Relaxed surfaces of Bi6O5F8 (P21/c)

Miller indices refer to the conventional cell with roughly a = 5.9 Å, b = 5.8 Å, c = 34.5 Å, beta = 90.2°. A slab's termination, or an adsorbate's site, needn't be the most stable one. Unless it was free, the lattice is the bulk crystal's, which may come from another functional.

A (110) slab (72 Bi, 96 F and 60 O atoms), relaxed in r2SCAN with the first 102 atoms held:
228
Lattice="8.1782 0 0 0.0101 33.7001 0 0 0 27.0651" pbc="T T F"
F 5.357 5.867 11.321
F 5.39 10.713 11.346
F 4.485 15.616 11.311
F 4.667 1.119 11.43
Bi 1.735 2.811 11.426
O 0.045 4.345 11.417
F 8.065 7.062 11.419
O 8.146 12.558 11.371
Bi 1.773 14.057 11.417
O 8.118 1.442 11.475
Bi 1.821 8.375 11.515
O 8.098 9.723 11.473
O 8.111 15.387 11.524
O 0.078 18.313 11.46
O 0.09 23.977 11.51
Bi 6.367 25.325 11.468
O 0.071 32.259 11.508
Bi 6.416 19.644 11.567
O 0.043 21.142 11.613
F 2.798 22.987 11.638
F 0.123 26.638 11.565
O 8.143 29.355 11.567
Bi 6.454 30.889 11.558
F 3.521 32.581 11.554
Bi 6.126 8.475 11.719
F 3.703 18.085 11.672
F 2.831 27.833 11.663
Bi 6.226 2.794 11.763
Bi 6.223 14.039 11.798
F 2.238 6.138 12.228
F 2.266 10.983 12.258
F 4.031 3.536 12.584
F 4.007 8.547 12.675
F 3.935 13.347 12.705
F 2.201 15.732 12.952
F 2.326 1.235 13.131
Bi 0.118 11.266 13.156
Bi 0.047 5.526 13.323
F 3.379 30.197 13.3
Bi 0.005 16.79 13.403
F 3.261 20.387 13.406
F 6.186 23.913 13.422
F 3.352 25.397 13.376
Bi 8.176 33.64 13.415
Bi 4.592 5.585 13.519
O 6.334 12.505 13.485
O 6.244 18.292 13.473
Bi 8.095 22.376 13.466
O 6.243 26.574 13.451
Bi 7.935 28.116 13.546
O 6.144 29.409 13.504
O 6.295 32.237 13.459
Bi 4.35 0.061 13.65
O 6.231 1.464 13.607
O 6.383 4.292 13.561
O 6.284 7.128 13.614
F 6.341 9.789 13.643
Bi 4.431 11.325 13.599
O 6.283 15.409 13.592
O 6.192 21.196 13.581
F 0.996 8.304 13.689
F 1.087 13.315 13.659
Bi 4.344 16.911 13.662
Bi 4.302 28.175 13.742
F 0.969 3.504 13.765
Bi 4.23 22.435 13.909
F 2.023 32.466 13.935
F 2.148 17.97 14.113
F 0.414 20.354 14.36
F 0.342 25.155 14.39
F 0.318 30.165 14.481
F 2.082 22.718 14.807
F 2.111 27.564 14.837
Bi 6.304 19.662 15.267
Bi 6.4 25.226 15.346
Bi 6.301 30.908 15.302
F 1.517 5.868 15.402
F 1.551 10.714 15.427
F 0.646 15.617 15.393
F 0.828 1.12 15.511
Bi 6.073 2.812 15.507
O 4.383 4.346 15.498
F 4.226 7.063 15.5
O 4.306 12.559 15.452
Bi 6.111 14.058 15.498
O 4.416 18.314 15.541
Bi 2.527 25.326 15.55
O 4.278 1.443 15.557
Bi 6.16 8.376 15.597
O 4.258 9.724 15.555
O 4.271 15.388 15.605
Bi 2.576 19.645 15.648
O 4.429 23.978 15.592
F 4.461 26.639 15.646
O 4.304 29.356 15.648
Bi 2.614 30.89 15.639
O 4.409 32.26 15.59
F 7.859 32.582 15.635
O 4.381 21.143 15.694
F 7.136 22.989 15.719
F 7.17 27.834 15.745
F 8.041 18.086 15.754
F 3.602 6.987 7.188
F 0.887 5.942 7.273
F 0.597 0.806 7.444
O 3.825 4.16 7.406
F 0.839 10.596 7.384
O 3.848 12.656 7.364
F 0.615 16.047 7.423
Bi 5.489 2.782 7.5
Bi 5.504 8.448 7.472
O 3.574 9.542 7.542
Bi 5.522 14.047 7.49
O 3.82 1.477 7.635
Bi 1.69 8.359 7.618
Bi 1.989 2.698 7.7
Bi 1.975 14.119 7.7
O 3.833 15.323 7.739
F 5.933 6.208 8.063
F 5.963 10.594 8.071
F 7.743 13.258 8.256
F 7.734 3.546 8.415
F 7.56 8.439 8.562
Bi 3.805 11.229 8.943
F 6.145 1.345 9.009
Bi 3.817 5.559 9.039
F 6.183 15.5 8.992
Bi 0.15 5.531 9.345
O 1.902 12.56 9.33
F 1.831 23.962 9.317
F 7.276 30.355 9.305
O 1.969 4.253 9.401
O 1.889 7.194 9.438
Bi 0.016 11.328 9.433
F 5.381 13.086 9.443
F 7.099 20.375 9.404
F 7.115 25.582 9.441
O 1.814 29.404 9.418
F 5.174 3.649 9.517
F 4.907 8.263 9.475
Bi 3.829 16.833 9.497
O 1.992 18.152 9.533
O 1.785 26.754 9.526
O 1.957 32.408 9.495
Bi 3.789 33.683 9.489
O 2.015 1.458 9.616
F 1.841 9.826 9.569
O 1.972 15.412 9.61
Bi 0.157 16.891 9.581
O 1.83 21.345 9.617
Bi 3.476 28.065 9.575
Bi 0.111 33.66 9.593
Bi 3.65 22.528 9.692
Bi 8.165 28.29 9.654
Bi 8.103 22.399 9.836
F 5.949 17.902 10.114
F 5.943 32.647 10.09
F 4.095 24.952 10.235
F 4.186 20.545 10.442
F 4.145 30.056 10.448
F 5.704 22.741 10.838
F 5.609 27.559 10.878
Bi 1.956 30.928 11.129
Bi 1.938 19.642 11.151
Bi 1.95 25.309 11.161
Bi 2.392 2.773 15.936
Bi 2.398 8.392 15.904
Bi 2.41 14.06 15.914
F 6.918 6.142 16.187
F 6.822 10.961 16.227
F 0.203 3.645 16.617
F 0.162 13.156 16.623
F 0.254 8.749 16.83
F 6.584 1.054 16.975
F 6.578 15.799 16.951
Bi 4.424 11.302 17.229
Bi 4.362 5.412 17.411
Bi 0.699 11.173 17.373
O 2.519 12.356 17.448
O 2.334 32.243 17.449
Bi 4.238 0.041 17.472
Bi 0.872 5.636 17.49
O 2.564 6.948 17.539
O 2.357 15.549 17.532
Bi 4.192 16.81 17.484
O 2.377 18.29 17.455
F 2.508 23.875 17.496
F 7.353 30.053 17.548
Bi 0.56 0.019 17.576
O 2.392 1.293 17.57
O 2.534 4.297 17.647
F 5.412 8.119 17.624
Bi 0.52 16.868 17.569
F 7.146 20.615 17.622
Bi 4.333 22.373 17.632
F 7.62 25.438 17.59
O 2.46 26.507 17.627
F 2.518 9.74 17.748
F 5.427 13.326 17.661
O 2.447 21.141 17.735
Bi 4.199 28.171 17.72
O 2.379 29.448 17.664
F 5.251 3.346 17.76
Bi 0.531 28.143 18.027
F 6.344 18.201 18.073
Bi 0.544 22.472 18.122
F 6.381 32.356 18.057
F 4.967 25.263 18.503
F 4.793 30.155 18.65
F 4.784 20.443 18.809
F 6.564 23.107 18.994
F 6.594 27.493 19.002
O 0.515 18.379 19.326
Bi 2.374 19.583 19.365
Bi 2.659 25.343 19.447
Bi 2.36 31.003 19.365
O 0.528 32.225 19.43
O 0.775 24.16 19.523
F 3.733 17.654 19.642
Bi 7.005 19.655 19.575
Bi 7.023 25.254 19.593
Bi 7.038 30.919 19.565
F 3.751 32.895 19.621
O 0.5 21.046 19.701
F 3.51 23.105 19.681
O 0.523 29.541 19.659
F 3.461 27.759 19.792
F 0.747 26.714 19.877

A (11-6) slab (96 Bi, 128 F and 80 O atoms), relaxed in r2SCAN with the first 140 atoms held:
304
Lattice="8.1782 0 0 1.5064 41.6637 0 0 0 28.1875" pbc="T T F"
F 2.583 26.445 11.322
F 3.323 11.562 11.392
F 2.142 29.327 11.372
F 4.508 8.731 11.5
O 5.381 15.471 11.479
O 3.9 32.763 11.547
F 8.181 39.68 11.504
O 2.793 4.911 11.641
O 7.229 12.027 11.643
O 3.442 19.014 11.621
F 3.763 23.736 11.56
F 2.337 41.254 11.557
F 4.95 1.529 11.701
O 1.058 8.443 11.653
O 1.416 22.255 11.665
O 7.831 25.688 11.657
O 5.767 29.266 11.678
O 2.038 36.375 11.669
F 5.145 6.097 11.988
Bi 1.615 24.492 12.12
Bi 2.95 7.18 12.215
Bi 3.961 34.926 12.194
Bi 6.889 0.21 12.289
Bi 5.383 17.546 12.327
F 7.983 32.878 12.255
Bi 3.016 0.41 12.395
Bi 4.584 3.889 12.435
Bi 0.986 10.682 12.384
Bi 7.071 14.235 12.388
Bi 5.928 24.801 12.443
Bi 7.607 28.127 12.374
Bi 5.839 31.507 12.374
Bi 1.912 38.462 12.443
Bi 7.441 7.364 12.498
Bi 5.348 10.917 12.502
Bi 1.75 17.71 12.451
Bi 3.318 21.189 12.492
Bi 2.001 31.756 12.512
Bi 8.411 35.135 12.512
Bi 0.951 4.053 12.559
Bi 7.623 21.389 12.597
F 8.035 30.385 12.631
Bi 3.384 14.419 12.671
Bi 3.879 28.337 12.692
Bi 6.225 38.771 12.766
F 1.188 15.502 12.898
O 7.283 9.572 13.243
O 5.276 13.156 13.233
O 3.54 16.689 13.245
F 1.384 20.07 13.185
O 5.802 26.888 13.217
O 2.073 33.996 13.208
O 8.188 37.575 13.229
O 6.424 41.008 13.221
O 2.892 2.586 13.265
F 5.503 22.009 13.329
O 3.94 30.5 13.339
F 4.077 39.527 13.327
O 0.953 6.128 13.407
F 1.825 12.868 13.386
F 7.837 23.583 13.382
F 3.01 10.037 13.494
F 5.698 33.936 13.514
F 5.257 36.818 13.564
F 6.938 4.201 13.804
F 6.853 19.045 13.808
F 1.591 28.311 13.833
F 8.18 1.589 13.896
F 6.305 16.17 13.873
F 9.131 40.282 13.906
F 4.367 7.829 14.314
F 2.492 22.41 14.292
F 3.047 25.38 14.282
F 3.819 4.954 14.379
F 3.734 19.798 14.383
F 2.409 37.352 14.355
F 6.922 28.845 14.623
F 7.662 13.962 14.694
F 6.481 31.727 14.673
F 2.835 0.416 14.806
F 0.669 11.131 14.802
O 1.541 17.871 14.78
O 8.239 35.162 14.849
F 5.169 1.99 14.859
O 7.132 7.31 14.942
O 3.389 14.427 14.944
O 7.78 21.413 14.923
F 8.101 26.136 14.861
F 1.11 3.929 15.002
O 5.396 10.843 14.954
O 5.755 24.655 14.966
O 3.991 28.088 14.958
O 1.927 31.666 14.979
O 6.376 38.775 14.97
F 1.305 8.497 15.289
Bi 5.953 26.892 15.421
Bi 7.288 9.58 15.516
Bi 8.299 37.326 15.495
Bi 3.049 2.61 15.59
Bi 1.543 19.946 15.629
F 4.143 35.278 15.556
Bi 7.354 2.81 15.696
Bi 0.744 6.289 15.736
Bi 5.324 13.082 15.685
Bi 3.231 16.635 15.689
Bi 2.088 27.201 15.745
Bi 3.768 30.527 15.675
Bi 2 33.907 15.675
Bi 6.251 40.862 15.744
Bi 3.601 9.764 15.799
Bi 1.508 13.317 15.804
Bi 6.088 20.11 15.753
Bi 7.656 23.589 15.793
Bi 6.339 34.156 15.814
Bi 4.571 37.535 15.814
Bi 5.289 6.453 15.86
Bi 3.783 23.789 15.898
F 4.196 32.785 15.932
Bi 7.722 16.819 15.972
Bi 8.218 30.737 15.994
Bi 2.386 41.171 16.068
F 5.527 17.902 16.2
O 1.078 1.744 16.522
O 3.443 11.972 16.545
O 1.436 15.556 16.534
O 7.879 19.088 16.546
F 5.722 22.47 16.487
O 1.963 29.288 16.518
O 6.411 36.396 16.509
O 4.348 39.975 16.531
F 6.909 0.263 16.628
O 7.23 4.986 16.566
F 1.663 24.409 16.63
O 8.278 32.9 16.64
O 5.291 8.528 16.708
F 6.164 15.268 16.687
F 3.998 25.983 16.683
F 7.349 12.437 16.795
F 1.858 36.336 16.815
F 9.595 39.218 16.865
F 9.117 37.986 7.602
F 3.908 3.158 7.711
F 8.662 24.046 7.751
F 2.561 20.658 7.856
F 6.549 27.456 7.905
F 7.748 9.848 8.038
F 4.607 30.838 8.036
F 8.33 6.328 8.106
F 3.841 37.132 8.078
F 4.974 41.364 8.067
F 1.988 40.697 8.193
O 0.973 12.912 8.33
F 3.214 14.512 8.273
F 7.455 21.413 8.274
O 7.749 30.377 8.349
F 6.132 38.742 8.305
O 6.744 2.555 8.376
O 3.361 23.448 8.442
O 5.886 33.889 8.433
O 7.123 16.713 8.517
F 5.967 24.339 8.521
O 1.536 26.856 8.549
O 5.083 6.057 8.566
O 2.957 9.65 8.709
O 5.233 19.782 8.682
Bi 5.384 22.179 8.714
Bi 1.131 14.988 8.932
Bi 7.762 32.428 8.891
Bi 4.218 39.521 8.906
Bi 6.944 4.899 8.964
Bi 1.532 22.486 8.961
Bi 8.517 39.46 9.044
Bi 4.876 1.735 9.117
Bi 6.087 29.225 9.143
Bi 5.666 36.044 9.123
Bi 0.212 1.462 9.206
F 0.929 3.689 9.2
Bi 3.306 4.981 9.165
Bi 4.756 8.342 9.228
Bi 1.04 8.699 9.235
Bi 2.8 11.893 9.182
Bi 7.148 18.776 9.222
Bi 3.335 25.568 9.186
Bi 7.862 25.81 9.209
Bi 1.566 28.919 9.157
Bi 4.277 32.76 9.223
Bi 5.628 15.353 9.262
Bi 3.31 19.093 9.341
Bi 7.325 11.997 9.357
F 3.728 28.201 9.45
Bi 1.912 36.434 9.426
F 5.042 13.033 9.821
O 7.426 14.272 9.946
O 3.851 35.107 9.895
O 6.738 0.262 9.968
O 3.067 7.158 10.017
F 5.017 17.528 9.966
O 1.519 24.55 9.994
F 7.907 37.242 9.981
O 2.067 38.572 10.002
O 4.817 3.729 10.145
F 5.637 10.392 10.08
O 0.974 10.815 10.074
F 3.607 21.264 10.137
O 7.936 28.205 10.119
O 6.106 31.821 10.099
F 6.892 7.846 10.207
F 1.141 19.642 10.202
F 1.35 31.715 10.153
F 8.851 34.475 10.154
F 2.603 1.626 10.494
F 2.307 16.523 10.497
F 4.787 37.727 10.504
F 1.925 13.783 10.61
F 5.143 40.463 10.65
F 6.377 22.633 10.67
F 5.27 26.02 10.66
F 7.869 5.356 11.044
F 7.859 2.357 11.145
F 6.195 35.258 11.106
F 7.518 17.413 11.156
F 6.43 19.794 11.156
F 4.242 4.205 17.031
F 3.154 6.586 17.031
F 2.813 21.642 17.042
F 2.803 18.643 17.143
F 5.983 30.405 17.082
F 4.295 1.366 17.517
F 7.036 25.2 17.538
F 6.909 39.643 17.528
F 0.568 10.216 17.578
F 8.365 7.476 17.69
F 8.069 22.373 17.693
F 7.391 27.936 17.683
F 1.353 4.357 17.985
F 3.78 16.153 17.98
O 5.855 20.27 18.043
F 3.328 31.188 18.033
F 2.65 33.948 18.035
F 7.065 2.736 18.05
O 1.519 13.184 18.114
F 5.035 13.607 18.108
O 6.072 33.842 18.089
O 4.243 37.457 18.069
F 5.655 6.471 18.222
O 3.246 9.727 18.242
O 7.605 16.841 18.171
O 3.934 23.737 18.22
O 1.933 27.091 18.185
F 4.271 28.421 18.206
O 2.482 41.112 18.193
O 8.327 30.556 18.293
F 5.63 10.966 18.366
F 8.451 37.462 18.738
Bi 7.362 4.906 18.846
Bi 3.347 12.002 18.83
Bi 2.089 29.228 18.762
Bi 5.044 8.646 18.926
Bi 3.524 5.223 18.965
Bi 7.872 12.106 19.006
Bi 1.454 15.3 18.953
Bi 5.916 15.657 18.96
Bi 7.366 19.018 19.022
F 1.565 20.31 18.987
Bi 2.282 22.537 18.981
Bi 7.902 32.902 18.964
Bi 6.091 36.438 19.045
Bi 2.434 36.744 19.03
Bi 4.316 39.852 18.979
Bi 8.843 40.095 19.001
Bi 5.796 22.264 19.07
Bi 3.662 26.203 19.143
Bi 6.512 29.619 19.064
Bi 0.962 1.513 19.226
Bi 3.728 19.1 19.223
Bi 1.363 9.011 19.255
Bi 7.96 26.142 19.282
Bi 4.417 33.235 19.297
Bi 5.288 1.82 19.473
O 5.439 4.217 19.506
O 7.715 14.349 19.478
O 5.588 17.942 19.621
O 2.465 38.807 19.638
O 7.311 0.551 19.745
O 3.549 7.286 19.67
F 6.211 41.324 19.666
O 3.928 21.444 19.811
O 6.293 31.774 19.755
O 4.429 35.285 19.838
F 3.217 2.586 19.913
F 7.458 9.487 19.915
O 1.521 11.087 19.857
F 6.046 26.921 19.882
F 2.012 24.965 19.994
F 2.924 14.151 20.149
F 2.342 17.671 20.081
F 7.205 24.299 20.121
F 8.337 28.531 20.109
F 7.571 34.825 20.151
F 8.111 3.341 20.332
F 5.629 38.207 20.282
F 3.517 41.617 20.437
F 6.764 20.841 20.476
F 3.062 27.677 20.585

A (10-4) slab (72 Bi, 96 F and 60 O atoms), relaxed in r2SCAN with the first 80 atoms held:
228
Lattice="5.6037 0 0 0 41.2801 0 0 0 28.6985" pbc="T T F"
F 1.81 6.153 11.743
F 0.992 26.793 11.743
F 3.794 14.487 12.093
F 4.612 35.128 12.093
F 4.612 17.296 12.216
F 3.794 37.936 12.216
Bi 1.566 13.319 12.546
Bi 1.236 33.959 12.546
F 2.776 1.19 12.595
Bi 4.47 3.026 12.558
F 0.026 21.83 12.595
Bi 3.935 23.666 12.558
O 5.56 1.018 12.727
O 0.073 11.533 12.737
O 2.845 21.658 12.727
O 2.729 32.173 12.737
O 2.832 11.465 12.795
O 5.574 32.105 12.795
F 4.768 5.305 12.884
F 3.638 25.946 12.884
Bi 1.393 9.613 13.022
Bi 4.375 19.906 13.041
Bi 1.409 30.253 13.022
Bi 4.031 40.547 13.041
F 3.202 7.685 13.505
F 5.204 28.325 13.505
F 1.806 16.564 13.719
F 0.996 37.204 13.719
F 0.92 19.451 13.808
F 1.882 40.092 13.808
F 0.441 7.468 14.012
F 2.361 28.108 14.012
Bi 4.105 15.576 14.056
Bi 4.301 36.216 14.056
Bi 1.266 5.313 14.159
Bi 1.535 25.953 14.159
O 2.886 3.343 14.257
O 5.54 13.888 14.306
O 5.519 23.983 14.257
O 2.865 34.528 14.306
O 0.063 3.312 14.393
O 2.717 13.857 14.442
O 2.739 23.952 14.393
O 0.084 34.497 14.442
Bi 4.337 11.887 14.54
Bi 4.068 32.527 14.54
Bi 1.499 1.624 14.643
Bi 1.303 22.264 14.643
F 5.163 9.732 14.686
F 3.243 30.372 14.686
F 3.722 18.389 14.891
F 4.684 39.029 14.891
F 3.798 0.636 14.979
F 4.608 21.276 14.979
F 2.402 9.515 15.194
F 0.4 30.155 15.194
Bi 4.211 7.587 15.677
Bi 1.573 17.934 15.657
Bi 4.194 28.227 15.677
Bi 1.229 38.574 15.657
F 0.836 11.895 15.815
F 1.966 32.535 15.815
O 2.772 5.735 15.903
O 0.03 26.375 15.903
O 5.531 5.667 15.961
O 0.043 16.182 15.972
O 2.874 26.307 15.961
O 2.759 36.822 15.972
Bi 1.133 14.174 16.14
F 2.828 16.01 16.103
Bi 1.668 34.814 16.14
F 5.578 36.65 16.103
Bi 4.038 3.881 16.152
Bi 4.368 24.521 16.152
F 1.81 20.544 16.483
F 0.992 41.184 16.483
F 1.81 2.713 16.606
F 0.992 23.353 16.606
F 3.794 11.047 16.956
F 4.612 31.688 16.956
F 0.977 7.494 7.046
F 1.824 28.134 7.046
F 3.78 18.173 7.132
F 4.625 38.813 7.132
F 3.912 0.481 7.63
F 4.494 21.121 7.63
F 2.817 4.627 7.658
Bi 4.632 6.576 7.704
F 5.588 25.267 7.658
Bi 3.774 27.216 7.704
Bi 1.457 16.836 7.818
Bi 1.345 37.476 7.818
O 5.511 4.707 8.036
O 2.895 25.347 8.036
O 0.033 15.111 8.078
O 2.769 35.751 8.078
O 2.64 15.016 8.152
O 0.162 35.656 8.152
Bi 4.081 2.859 8.306
Bi 4.324 23.499 8.306
Bi 1.243 13.383 8.373
Bi 1.559 34.023 8.373
F 3.852 9.498 8.737
F 4.553 30.138 8.737
F 1.941 20.096 8.831
F 0.861 40.736 8.831
Bi 4.051 19.315 8.906
Bi 4.355 39.955 8.906
F 2.049 2.449 9.002
F 0.753 23.089 9.002
Bi 1.689 8.697 9.125
Bi 1.113 29.337 9.125
O 2.913 6.853 9.277
O 5.492 27.493 9.277
O 5.58 17.432 9.397
O 2.825 38.072 9.397
O 0.132 6.973 9.533
O 2.694 17.401 9.495
O 2.669 27.613 9.533
O 0.108 38.041 9.495
Bi 1.487 5.12 9.635
Bi 1.315 25.76 9.635
Bi 4.225 15.532 9.736
Bi 4.181 36.172 9.736
F 0.775 10.941 9.776
F 2.027 31.582 9.776
F 5.248 13.251 9.866
F 3.157 33.891 9.866
F 4.651 1.535 10.057
F 3.885 4.087 10.117
F 2.428 13.153 10.13
F 3.755 22.175 10.057
F 4.521 24.727 10.117
F 0.374 33.793 10.13
Bi 1.25 0.768 10.828
Bi 1.552 21.408 10.828
Bi 4.348 10.856 10.885
Bi 4.058 31.496 10.885
F 0.864 15.423 11.012
F 1.938 36.063 11.012
O 2.618 8.991 11.087
O 0.103 19.718 11.14
O 0.184 29.631 11.087
O 2.699 40.358 11.14
F 2.884 19.542 11.181
F 5.522 40.182 11.181
Bi 1.134 17.711 11.26
Bi 1.668 38.351 11.26
Bi 4.036 7.283 11.412
Bi 4.37 27.923 11.412
O 5.295 9.095 11.542
O 3.11 29.735 11.542
F 0.969 3.345 11.616
F 1.832 23.985 11.616
F 4.634 13.855 17.083
F 3.771 34.496 17.083
O 0.309 8.105 17.156
O 2.493 28.745 17.156
Bi 1.568 9.917 17.286
Bi 1.234 30.557 17.286
Bi 3.935 20.13 17.438
Bi 4.47 40.77 17.438
F 0.082 18.299 17.518
F 2.72 38.939 17.518
O 2.985 8.209 17.611
O 2.905 18.122 17.558
O 5.42 28.849 17.611
O 5.501 38.762 17.558
F 4.74 1.777 17.687
F 3.666 22.417 17.687
Bi 1.256 6.344 17.814
Bi 1.546 26.984 17.814
Bi 4.354 16.432 17.87
Bi 4.052 37.072 17.87
F 3.176 4.047 18.568
F 1.719 13.113 18.581
F 0.953 15.665 18.641
F 5.23 24.688 18.568
F 1.083 33.753 18.581
F 1.849 36.305 18.641
F 0.356 3.95 18.832
F 2.446 24.59 18.832
F 4.829 6.259 18.922
F 3.577 26.899 18.922
Bi 1.379 1.668 18.962
Bi 1.423 22.308 18.962
Bi 4.116 12.08 19.064
Bi 4.289 32.72 19.064
O 5.471 10.227 19.166
O 5.496 20.439 19.204
O 2.934 30.868 19.166
O 2.91 41.079 19.204
O 2.778 20.408 19.302
O 0.023 41.048 19.302
O 2.691 10.347 19.422
O 0.111 30.987 19.422
Bi 3.915 8.503 19.573
Bi 4.49 29.143 19.573
F 3.555 14.751 19.697
F 4.85 35.391 19.697
Bi 1.249 18.525 19.792
Bi 1.553 39.165 19.792
F 4.743 17.745 19.867
F 3.663 38.385 19.867
F 1.752 7.702 19.961
F 1.05 28.342 19.961
Bi 4.361 3.817 20.325
Bi 4.045 24.457 20.325
Bi 1.522 14.341 20.392
Bi 1.279 34.981 20.392
O 2.964 2.185 20.546
O 5.442 22.825 20.546
O 5.571 2.089 20.621
O 2.834 22.729 20.621
O 0.093 12.493 20.662
O 2.709 33.133 20.662
Bi 4.147 0.364 20.881
Bi 4.259 21.005 20.881
Bi 0.972 10.624 20.995
F 2.786 12.573 21.04
Bi 1.83 31.264 20.995
F 0.015 33.213 21.04
F 1.692 16.719 21.069
F 1.11 37.359 21.069
F 0.978 19.667 21.566
F 1.824 40.307 21.566
F 4.626 9.707 21.652
F 3.779 30.347 21.652
